Relaxed structures: Fm-3m LaSe(100) on Fm-3m GeTe(100)

1 cell of LaSe(100) on 1 of GeTe(100), with [01-1] along [011]; the film is strained by −2.3% and −2.3% in the plane and +0.7% along its normal. The learned potential PET-MAD placed the film on the substrate, for up to three pairs of terminations. DFT then relaxed up to 6 Å on each side of the interface, with the rest of the substrate held and the rest of the film rigid, and the same atoms of each slab alone.

The interface (8 Ge, 4 La, 4 Se and 8 Te atoms), relaxed in r2SCAN+rVV10:
24
Lattice="4.2036 0 0 0 4.2036 0 0 0 48" pbc="T T F"
Te 0.001 4.084 7.397
Ge 2.103 2.269 7.569
Ge 4.2 0.091 10.231
Te 2.103 2.001 10.351
Te 0 0 13.373
Ge 2.102 2.102 13.373
Ge 0 0 16.346
Te 2.102 2.102 16.346
Te 0 0 19.318
Ge 2.102 2.102 19.318
Ge 0 0 22.29
Te 2.102 2.102 22.29
Ge 2.118 2.121 25.181
Te 0.014 4.202 25.329
Ge 0.01 0.001 28.132
Te 2.114 2.096 28.187
La 0.013 2.099 30.703
Se 2.116 4.201 31.432
Se 0.018 2.098 34.166
La 2.12 4.2 34.409
La 0.018 2.098 37.4
Se 2.12 4.201 37.354
La 2.119 0.002 40.271
Se 0.018 2.104 40.595

The strained slab of Fm-3m LaSe(100) alone (4 La and 4 Se atoms), relaxed in r2SCAN+rVV10:
8
Lattice="4.2036 0 0 0 4.2036 0 0 0 23.04" pbc="T T F"
Se 2.135 4.202 6.781
La 0.033 2.1 7.145
La 2.136 4.197 9.982
Se 0.034 2.095 10.054
Se 2.137 4.195 13.012
La 0.035 2.092 13.058
La 2.136 4.2 15.928
Se 0.035 2.098 16.252
